Relaxed surfaces of NdNi2Ge2 (I4/mmm)

Miller indices refer to the conventional cell with roughly a = 4.1 Å, c = 9.8 Å. A slab's termination, or an adsorbate's site, needn't be the most stable one. Unless it was free, the lattice is the bulk crystal's, which may come from another functional.

A (103) slab (8 Ge, 4 Nd and 8 Ni atoms), relaxed in r2SCAN:
20
Lattice="4.1186 0 0 -2.0593 7.8932 0 0 0 24.4922" pbc="T T F"
Ni 2.059 1.415 8.169
Ge 0 7.019 8.282
Ge 0 2.389 8.386
Nd 2.059 4.737 8.536
Ni 0 0.042 8.945
Ni 0 6.082 10.476
Ge 0 3.777 10.682
Nd 2.059 1.44 10.952
Ge 2.059 6.929 11.171
Ni 2.059 4.59 11.575
Ni 0 2.972 12.917
Ge 0 0.633 13.322
Nd 0 6.122 13.54
Ge 2.059 3.785 13.811
Ni 2.059 1.48 14.017
Ni 2.059 7.519 15.547
Nd 0 2.824 15.956
Ge 2.059 5.172 16.107
Ge 2.059 0.542 16.21
Ni 0 6.147 16.323

A (103) slab with F added as an adsorbate (1 F, 16 Ge, 8 Nd and 16 Ni atoms), relaxed in r2SCAN with the first 20 atoms held:
41
Lattice="2.0593 7.8932 0 -8.2373 0 0 0 0 24.4922" pbc="T T F"
Ni -6.178 1.415 6.919
Ni -2.059 1.415 6.919
Ge -4.119 7.019 7.032
Ge 0 7.019 7.032
Ge -4.119 2.389 7.136
Ge 0 2.389 7.136
Nd -6.178 4.737 7.286
Nd -2.059 4.737 7.286
Ni -4.119 0.042 7.695
Ni 0 0.042 7.695
Ni -4.119 6.082 9.226
Ni 0 6.082 9.226
Ge -4.119 3.777 9.432
Ge 0 3.777 9.432
Nd -6.178 1.44 9.702
Nd -2.059 1.44 9.702
Ge -6.178 6.929 9.921
Ge -2.059 6.929 9.921
Ni -6.178 4.59 10.325
Ni -2.059 4.59 10.325
Ni -4.12 3.017 11.666
Ni 0.024 2.967 11.7
Ge -4.188 0.67 11.986
Ge -0.056 0.653 12.124
Nd 0.031 6.095 12.231
Nd -4.145 6.121 12.284
Ge -6.165 3.738 12.602
Ge -2.038 3.813 12.556
Ni -2.176 1.53 12.718
Ni -6.229 1.424 12.879
Ni -2.037 7.698 14.18
Ni -6.018 7.494 14.323
Ge -1.993 5.399 14.608
Ge -1.941 0.407 14.707
Nd -3.931 2.886 14.945
Nd -0.092 2.879 14.933
Ge -6.071 5.143 14.858
Ge -6.116 0.637 15.093
Ni 0.107 6.091 15.051
Ni -4.03 6.211 15.094
F -2.02 2.835 16.275

A (103) slab with F added as an adsorbate (1 F, 16 Ge, 8 Nd and 16 Ni atoms), relaxed in r2SCAN with the first 20 atoms held:
41
Lattice="2.0593 7.8932 0 -8.2373 0 0 0 0 24.4922" pbc="T T F"
Ni -6.178 1.415 6.919
Ni -2.059 1.415 6.919
Ge -4.119 7.019 7.032
Ge 0 7.019 7.032
Ge -4.119 2.389 7.136
Ge 0 2.389 7.136
Nd -6.178 4.737 7.286
Nd -2.059 4.737 7.286
Ni -4.119 0.042 7.695
Ni 0 0.042 7.695
Ni -4.119 6.082 9.226
Ni 0 6.082 9.226
Ge -4.119 3.777 9.432
Ge 0 3.777 9.432
Nd -6.178 1.44 9.702
Nd -2.059 1.44 9.702
Ge -6.178 6.929 9.921
Ge -2.059 6.929 9.921
Ni -6.178 4.59 10.325
Ni -2.059 4.59 10.325
Ni -4.122 2.975 11.67
Ni -0.005 2.983 11.676
Ge -4.137 0.638 12.049
Ge -0.019 0.662 12.081
Nd -4.127 6.121 12.285
Nd 0.009 6.115 12.274
Ge -6.174 3.782 12.566
Ge -2.065 3.802 12.565
Ni -6.18 1.486 12.788
Ni -2.109 1.513 12.759
Ni -2.038 7.554 14.246
Ni -6.139 7.519 14.269
Nd 0.01 2.836 14.732
Ge -2.03 5.233 14.742
Ge -6.161 5.19 14.775
Ge -6.16 0.537 14.944
Ge -2.019 0.515 14.886
Ni 0.027 6.147 15.089
Ni -4.095 6.153 15.068
Nd -4.086 2.857 15.159
F -3.763 2.798 17.219
